Relaxed structures from a DFT study of Fe on Ga's site at the As core of the 30° Shockley partial in GaAs (F-43m)

They can include metastable forms and reference structures, such as a clean host or a free molecule. Learned potentials proposed many of the starting structures, and made any amorphous part.

The defect in the dipole's cell (As288FeGa287, charge -1, net moment 4 μB), relaxed in r2SCAN:
576
Lattice="21.4436 -19.6645 0.9696 20.3312 19.6645 -0.8532 0 0 16.0337" pbc="T T T"
As 12.493 9.407 -0.366
Ga 28.722 10.227 -0.283
As 17.187 6.122 -0.191
As 24.148 6.121 -0.153
Ga 19.506 6.934 -0.155
Ga 26.454 6.937 -0.205
As 19.486 9.39 -0.165
As 26.425 9.387 -0.207
Ga 14.828 10.214 -0.238
Ga 21.802 10.204 -0.157
As 14.856 12.676 -0.208
Ga 24.212 3.669 -0.1
As 21.805 12.66 -0.12
Ga 17.188 13.487 -0.132
Ga 24.116 13.478 -0.146
As 24.14 15.931 -0.068
Ga 22.019 0.397 0.042
As 17.253 15.943 -0.045
Ga 19.585 16.777 -0.017
As 12.916 -0.486 0.084
Ga 15.154 0.376 0.05
Ga 26.86 -2.857 0.234
Ga 12.995 -2.905 0.315
As 31.643 -3.583 0.393
Ga 10.728 -6.291 0.477
Ga 31.624 -6.066 0.492
As 10.759 -3.889 0.494
As 8.392 -7.007 0.602
Ga 6.104 -2.897 0.73
Ga 34 -2.806 0.86
As 6.135 -0.428 0.883
Ga 3.903 0.441 0.977
As 41.226 -0.424 1.102
Ga 38.936 0.411 1.162
As 4.222 2.884 1.205
As 34.163 -0.364 1.279
Ga 6.59 3.679 1.261
As 6.639 6.14 1.366
Ga 34.488 3.749 1.506
As 34.526 6.19 1.537
Ga 8.986 6.926 1.545
Ga 11.329 10.253 1.611
As 11.42 2.786 1.654
As 32.189 2.996 1.675
As 13.684 6.12 1.709
Ga 29.907 6.997 1.674
As 29.891 9.435 1.697
As 9.564 -0.629 1.803
Ga 13.73 3.657 1.775
Ga 27.676 3.679 1.849
As 27.62 6.135 1.791
Ga 16.009 6.938 1.797
As 15.998 9.397 1.78
As 22.959 9.386 1.843
Ga 18.323 10.21 1.836
Ga 25.269 10.201 1.806
As 25.262 12.651 1.84
As 18.423 2.851 1.899
As 25.379 2.855 1.908
Ga 20.734 3.666 1.914
As 20.675 6.119 1.858
Ga 22.987 6.933 1.851
As 18.339 12.667 1.874
Ga 20.659 13.486 1.895
As 23.218 -0.421 2.044
As 30.042 -0.407 1.953
Ga 11.77 0.36 2.046
Ga 25.517 0.402 2.006
As 20.71 15.942 1.981
Ga 23.027 16.774 1.964
As 16.272 -0.421 2.103
Ga 18.565 0.402 2.064
As 18.731 -16.789 2.209
Ga 21.043 -15.959 2.176
As 21.042 -3.687 2.188
Ga 16.406 -2.871 2.22
Ga 23.353 -2.871 2.189
As 21.108 -13.503 2.251
Ga 16.499 -12.669 2.313
Ga 23.429 -12.686 2.26
As 16.502 -10.22 2.336
As 23.451 -10.229 2.288
Ga 18.811 -9.405 2.291
Ga 25.776 -9.415 2.33
As 18.789 -6.954 2.273
As 25.768 -6.958 2.304
Ga 21.1 -6.139 2.256
As 14.122 -3.721 2.32
As 28.052 -3.677 2.282
Ga 30.372 -2.82 2.319
Ga 14.16 -6.165 2.36
Ga 28.093 -6.134 2.375
Ga 9.557 -3.006 2.428
Ga 32.17 0.656 2.376
As 30.45 -10.259 2.478
Ga 11.876 -9.438 2.471
As 11.862 -6.998 2.501
As 32.793 -6.933 2.532
Ga 7.234 -6.201 2.622
As 7.251 -3.761 2.681
Ga 35.135 -6.15 2.755
As 35.191 -3.692 2.843
Ga 7.5 0.402 2.772
Ga 37.547 -2.89 2.938
As 2.829 -0.425 2.985
Ga 0.548 0.419 3.042
As 37.79 -0.436 3.148
Ga 35.508 0.367 3.245
As 7.794 2.824 3.261
As 35.616 2.857 3.461
Ga 10.175 3.574 3.583
As 10.164 6.065 3.582
Ga 33.379 6.991 3.563
As 12.493 9.403 3.643
Ga 31.082 3.848 3.69
As 31.049 6.262 3.681
Ga 12.491 6.925 3.688
Ga 28.737 10.225 3.723
As 14.921 2.846 3.83
As 28.84 2.862 3.841
As 17.185 6.121 3.819
Ga 26.462 6.948 3.8
As 19.488 9.391 3.842
As 26.432 9.398 3.8
Ga 14.825 10.217 3.772
As 14.846 12.681 3.804
As 21.913 2.852 3.928
Ga 17.244 3.664 3.885
Ga 24.215 3.669 3.906
As 24.157 6.123 3.853
Ga 19.506 6.934 3.854
Ga 21.805 10.208 3.851
As 21.817 12.665 3.887
Ga 17.179 13.487 3.881
Ga 24.131 13.487 3.861
As 24.182 15.945 3.937
Ga 22.058 0.401 4.039
Ga 28.912 0.381 3.978
As 17.234 15.943 3.976
Ga 19.563 16.774 3.998
As 19.767 -0.42 4.058
As 26.627 -0.421 4.054
Ga 15.055 0.399 4.079
As 22.185 -16.783 4.175
Ga 17.578 -15.964 4.232
Ga 24.516 -15.954 4.184
As 17.58 -3.693 4.218
As 24.531 -3.692 4.217
Ga 19.879 -2.871 4.184
Ga 26.847 -2.865 4.25
As 12.734 -0.442 4.188
As 17.64 -13.506 4.299
As 24.586 -13.498 4.268
Ga 19.951 -12.684 4.264
Ga 26.92 -12.688 4.329
As 19.966 -10.228 4.292
As 26.952 -10.224 4.348
Ga 22.283 -9.412 4.288
As 15.331 -6.972 4.347
As 22.266 -6.957 4.269
Ga 17.632 -6.143 4.281
Ga 24.586 -6.145 4.292
Ga 12.945 -2.887 4.305
As 13.05 -10.24 4.442
Ga 15.352 -9.416 4.356
As 29.298 -6.932 4.405
As 31.659 -3.582 4.398
Ga 29.287 -9.407 4.454
Ga 10.676 -6.142 4.496
Ga 31.629 -6.065 4.497
As 10.641 -3.668 4.515
As 8.386 -6.994 4.61
Ga 6.172 -2.903 4.731
As 6.407 -0.439 4.836
Ga 34.04 -2.844 4.853
Ga 4.088 0.415 4.948
Ga 32.255 0.651 4.86
As 41.152 -0.425 5.135
Ga 38.865 0.414 5.206
As 4.25 2.873 5.203
As 34.379 -0.43 5.275
Ga 6.602 3.675 5.26
As 6.648 6.138 5.364
Ga 34.51 3.754 5.486
As 34.535 6.194 5.547
Ga 8.991 6.925 5.548
As 32.227 2.976 5.639
Ga 11.328 10.255 5.619
As 11.383 2.781 5.7
As 13.675 6.109 5.725
Ga 29.902 7.007 5.712
As 29.89 9.442 5.718
Ga 13.721 3.642 5.803
Ga 27.668 3.684 5.827
As 27.616 6.139 5.799
Ga 16.006 6.931 5.807
As 15.996 9.392 5.786
Ga 18.323 10.206 5.843
Ga 25.269 10.198 5.816
As 30.242 -0.349 5.947
As 18.436 2.854 5.908
As 25.373 2.856 5.917
Ga 20.745 3.668 5.922
As 20.68 6.121 5.865
Ga 22.991 6.934 5.856
As 22.96 9.386 5.851
As 25.259 12.647 5.854
As 18.343 12.663 5.879
Ga 20.663 13.485 5.899
Ga 18.594 0.404 6.036
Ga 25.482 0.402 6.045
As 20.719 15.942 5.978
Ga 23.036 16.78 5.958
As 16.306 -0.424 6.054
As 23.194 -0.424 6.071
As 18.716 -16.787 6.222
Ga 21.032 -15.956 6.189
As 21.042 -3.689 6.204
Ga 16.412 -2.875 6.21
Ga 23.351 -2.874 6.202
As 21.102 -13.501 6.261
Ga 16.505 -12.668 6.321
Ga 23.423 -12.678 6.27
As 23.451 -10.221 6.296
Ga 18.814 -9.406 6.303
Ga 25.778 -9.407 6.34
As 18.79 -6.955 6.289
As 25.776 -6.947 6.312
Ga 21.1 -6.141 6.269
As 14.122 -3.712 6.291
As 28.075 -3.657 6.285
Ga 30.401 -2.782 6.317
Ga 11.633 0.378 6.259
As 16.506 -10.221 6.352
Ga 11.878 -9.443 6.447
As 11.868 -7.004 6.446
Ga 14.165 -6.162 6.351
Ga 28.104 -6.118 6.379
As 30.451 -10.26 6.483
As 32.79 -6.932 6.542
Ga 7.231 -6.211 6.64
Ga 9.53 -3.008 6.638
As 7.229 -3.772 6.725
Ga 35.13 -6.147 6.775
As 35.175 -3.688 6.878
As 2.871 -0.417 6.925
Ga 37.526 -2.878 6.959
Ga 0.583 0.42 6.998
Ga 7.355 0.432 6.96
As 37.705 -0.418 7.205
As 9.524 -0.614 7.263
Ga 35.411 0.445 7.335
As 7.761 2.854 7.289
As 35.599 2.902 7.482
Ga 10.158 3.598 7.627
As 10.154 6.082 7.595
Ga 33.372 6.997 7.571
Ga 31.084 3.73 7.676
As 31.069 6.182 7.68
Ga 12.488 6.932 7.7
As 12.494 9.408 7.65
Ga 28.724 10.227 7.735
As 14.946 2.85 7.843
As 28.812 2.886 7.839
As 17.194 6.131 7.828
Ga 26.456 6.938 7.812
As 26.427 9.389 7.81
Ga 14.829 10.214 7.78
As 14.856 12.676 7.809
Ga 28.998 0.442 7.912
As 21.911 2.851 7.941
Ga 17.257 3.678 7.892
Ga 24.215 3.67 7.917
As 24.15 6.122 7.864
Ga 19.513 6.94 7.862
As 19.489 9.394 7.852
Ga 21.805 10.207 7.86
As 21.808 12.662 7.897
Ga 17.188 13.487 7.885
Ga 24.118 13.479 7.872
As 24.142 15.933 7.948
As 26.699 -0.409 8.031
As 17.252 15.943 7.972
Ga 19.584 16.777 8.001
As 12.972 -0.455 8.146
As 19.729 -0.417 8.076
Ga 15.218 0.409 8.064
Ga 22.026 0.398 8.058
As 22.193 -16.784 8.173
Ga 17.579 -15.959 8.249
Ga 24.523 -15.956 8.183
As 17.564 -3.687 8.228
As 24.542 -3.684 8.224
Ga 19.866 -2.868 8.193
As 17.64 -13.503 8.312
As 24.589 -13.5 8.267
Ga 19.951 -12.683 8.276
Ga 26.924 -12.695 8.331
As 19.971 -10.227 8.302
Ga 22.286 -9.409 8.299
As 22.273 -6.954 8.278
Ga 17.621 -6.139 8.291
Ga 24.593 -6.139 8.3
Ga 12.995 -2.915 8.312
Ga 26.86 -2.857 8.251
As 26.952 -10.229 8.354
Ga 15.339 -9.41 8.364
As 15.315 -6.961 8.357
As 29.294 -6.931 8.412
As 31.643 -3.583 8.409
As 13.029 -10.219 8.453
Ga 29.284 -9.405 8.458
Ga 10.735 -6.299 8.496
Ga 31.623 -6.065 8.507
As 10.762 -3.891 8.509
As 8.396 -7.005 8.62
Ga 6.108 -2.898 8.748
Ga 34 -2.806 8.877
As 6.15 -0.424 8.894
Ga 3.911 0.442 8.991
As 41.224 -0.424 9.121
Ga 38.935 0.411 9.18
As 4.222 2.886 9.22
As 34.162 -0.364 9.297
Ga 6.587 3.686 9.288
As 6.638 6.147 9.381
Ga 34.488 3.749 9.524
As 34.527 6.19 9.555
Ga 8.982 6.944 9.558
Ga 11.329 10.258 9.627
As 11.425 2.807 9.693
As 32.189 2.996 9.692
As 13.688 6.13 9.73
Ga 29.908 7 9.691
As 29.892 9.438 9.716
As 9.602 -0.614 9.791
Ga 13.74 3.67 9.808
As 27.621 6.136 9.808
Ga 16.014 6.944 9.817
As 16.001 9.402 9.798
Ga 25.272 10.205 9.824
As 18.431 2.856 9.922
As 25.38 2.856 9.925
Ga 20.741 3.67 9.933
Ga 27.677 3.68 9.866
As 20.679 6.123 9.876
Ga 22.99 6.937 9.869
As 22.962 9.39 9.86
Ga 18.326 10.213 9.853
As 18.341 12.67 9.891
As 25.267 12.655 9.857
Ga 20.662 13.488 9.912
As 30.042 -0.406 9.97
Ga 25.517 0.403 10.024
As 20.713 15.944 9.997
Ga 23.031 16.776 9.982
As 16.287 -0.414 10.122
As 23.218 -0.42 10.063
Ga 11.801 0.389 10.103
Ga 18.578 0.406 10.079
As 18.731 -16.789 10.227
Ga 21.043 -15.959 10.194
As 21.043 -3.686 10.207
Ga 16.408 -2.866 10.232
Ga 23.354 -2.871 10.207
As 21.108 -13.503 10.269
Ga 16.499 -12.669 10.331
Ga 23.429 -12.685 10.278
As 23.451 -10.228 10.305
Ga 18.812 -9.405 10.308
Ga 25.777 -9.415 10.348
As 18.79 -6.954 10.292
As 25.768 -6.957 10.321
Ga 21.101 -6.138 10.273
As 14.118 -3.701 10.333
As 28.052 -3.677 10.299
Ga 30.372 -2.819 10.336
As 16.503 -10.22 10.355
Ga 14.158 -6.151 10.373
Ga 28.093 -6.133 10.391
Ga 9.568 -2.999 10.447
Ga 32.169 0.656 10.393
As 30.447 -10.246 10.489
Ga 11.877 -9.432 10.49
As 11.863 -6.991 10.524
As 32.794 -6.93 10.548
Ga 7.239 -6.195 10.64
As 7.259 -3.753 10.696
Ga 35.136 -6.148 10.772
Ga 7.513 0.418 10.779
As 35.191 -3.69 10.859
Ga 37.547 -2.889 10.955
As 2.838 -0.424 11
Ga 0.554 0.419 11.057
As 37.79 -0.436 11.166
Ga 35.507 0.368 11.262
As 7.806 2.838 11.274
As 35.616 2.857 11.478
Ga 10.183 3.62 11.623
As 10.159 6.098 11.586
Ga 33.379 6.993 11.58
Ga 31.082 3.849 11.707
As 31.05 6.263 11.698
Ga 12.492 6.937 11.707
As 12.495 9.412 11.659
Ga 28.739 10.232 11.74
As 17.188 6.125 11.838
Ga 26.463 6.951 11.818
As 26.434 9.402 11.817
Ga 14.827 10.223 11.79
As 14.848 12.686 11.821
As 14.923 2.851 11.853
As 21.914 2.853 11.948
As 28.84 2.862 11.858
Ga 17.241 3.668 11.905
Ga 24.215 3.671 11.924
As 24.158 6.125 11.87
Ga 19.508 6.938 11.872
As 19.49 9.394 11.859
Ga 21.807 10.211 11.868
As 21.819 12.668 11.904
Ga 17.18 13.489 11.898
Ga 24.134 13.49 11.879
Ga 28.912 0.382 11.995
As 17.236 15.945 11.992
As 24.188 15.948 11.953
Ga 19.565 16.775 12.015
As 19.763 -0.418 12.08
As 26.626 -0.421 12.072
Ga 15.042 0.396 12.086
Ga 22.055 0.401 12.057
As 22.186 -16.783 12.191
Ga 17.578 -15.964 12.249
Ga 24.517 -15.955 12.203
As 17.575 -3.689 12.236
As 24.531 -3.692 12.235
Ga 19.874 -2.869 12.201
As 12.732 -0.394 12.237
As 17.64 -13.505 12.317
As 24.587 -13.498 12.285
Ga 19.951 -12.684 12.282
Ga 26.922 -12.688 12.349
As 19.967 -10.227 12.31
Ga 22.283 -9.411 12.306
As 22.266 -6.957 12.287
Ga 17.63 -6.139 12.297
Ga 24.586 -6.145 12.31
Ga 26.847 -2.865 12.268
Ga 12.946 -2.836 12.319
As 26.952 -10.224 12.366
Ga 15.35 -9.408 12.37
As 15.328 -6.963 12.361
As 29.299 -6.93 12.422
As 31.66 -3.581 12.415
As 13.05 -10.237 12.46
Ga 29.286 -9.404 12.472
Ga 10.676 -6.115 12.516
Ga 31.63 -6.064 12.514
As 10.644 -3.638 12.544
As 8.39 -6.985 12.629
Ga 6.179 -2.897 12.75
As 6.426 -0.436 12.849
Ga 34.041 -2.844 12.87
Ga 32.255 0.651 12.877
Ga 4.103 0.415 12.962
As 41.154 -0.424 13.149
Ga 38.867 0.415 13.221
As 4.252 2.873 13.219
As 34.379 -0.43 13.292
Ga 6.606 3.667 13.282
As 6.652 6.134 13.38
Ga 34.51 3.754 13.503
As 34.535 6.194 13.563
Ga 8.993 6.931 13.566
Ga 11.329 10.258 13.637
As 11.362 2.775 13.661
As 32.227 2.976 13.655
As 13.676 6.113 13.739
Ga 29.902 7.009 13.728
As 29.89 9.445 13.735
Ga 13.68 3.642 13.809
Ga 27.668 3.684 13.844
As 27.616 6.14 13.816
Ga 16.003 6.935 13.824
As 15.998 9.396 13.803
Ga 25.269 10.2 13.833
As 18.43 2.853 13.926
As 25.373 2.856 13.934
Ga 20.739 3.667 13.94
As 20.678 6.121 13.882
Ga 22.99 6.934 13.874
As 22.96 9.386 13.868
Ga 18.323 10.208 13.86
As 25.261 12.649 13.871
As 18.344 12.665 13.896
Ga 20.664 13.487 13.916
As 30.242 -0.35 13.964
As 20.721 15.943 13.994
Ga 23.038 16.781 13.974
As 16.29 -0.42 14.074
As 23.191 -0.423 14.089
Ga 18.577 0.402 14.056
Ga 25.48 0.402 14.062
As 18.717 -16.787 14.239
Ga 21.034 -15.957 14.206
As 21.038 -3.687 14.221
Ga 16.399 -2.869 14.226
Ga 23.348 -2.873 14.219
As 21.104 -13.501 14.278
Ga 16.505 -12.665 14.337
Ga 23.425 -12.678 14.288
As 23.452 -10.222 14.314
Ga 18.812 -9.403 14.32
As 18.787 -6.952 14.305
As 25.776 -6.948 14.329
Ga 21.098 -6.139 14.285
As 14.11 -3.702 14.308
As 28.075 -3.658 14.303
Ga 30.401 -2.783 14.334
Fe 11.56 0.407 14.267
As 16.504 -10.217 14.366
Ga 25.779 -9.408 14.358
Ga 14.16 -6.148 14.364
Ga 28.105 -6.12 14.398
As 30.451 -10.255 14.501
Ga 11.876 -9.435 14.463
As 11.864 -6.996 14.461
As 32.79 -6.93 14.56
Ga 7.232 -6.203 14.658
As 7.235 -3.766 14.744
Ga 9.527 -2.956 14.674
Ga 35.131 -6.146 14.792
As 35.176 -3.687 14.895
As 2.875 -0.417 14.937
Ga 37.528 -2.878 14.976
Ga 0.586 0.42 15.012
Ga 7.377 0.398 14.993
As 37.707 -0.418 15.221
As 9.562 -0.574 15.305
As 7.759 2.836 15.304
Ga 35.412 0.445 15.352
As 35.6 2.902 15.498
Ga 10.16 3.587 15.597
As 10.154 6.077 15.611
Ga 33.371 6.997 15.586
Ga 31.084 3.73 15.692
As 31.069 6.182 15.696
Ga 12.486 6.93 15.712
As 14.923 2.829 15.844
Ga 28.998 0.441 15.928
As 28.812 2.886 15.856
Ga 17.232 3.665 15.904
As 26.699 -0.409 16.048
As 21.908 2.849 15.957
As 19.72 -0.417 16.094
As 22.195 -16.784 16.19
Ga 24.526 -15.958 16.199
As 17.557 -3.686 16.244
As 24.541 -3.685 16.24
Ga 19.86 -2.868 16.21
Ga 17.58 -15.959 16.265
As 17.64 -13.501 16.328
As 24.591 -13.501 16.284
Ga 19.951 -12.682 16.292
Ga 26.928 -12.698 16.347
As 19.97 -10.226 16.318
Ga 22.286 -9.409 16.315
As 22.272 -6.954 16.294
Ga 17.617 -6.137 16.307
Ga 24.592 -6.139 16.317
As 26.953 -10.232 16.372
Ga 15.337 -9.408 16.378
As 15.311 -6.959 16.37
As 29.295 -6.934 16.432
As 13.028 -10.219 16.466
Ga 29.286 -9.409 16.479
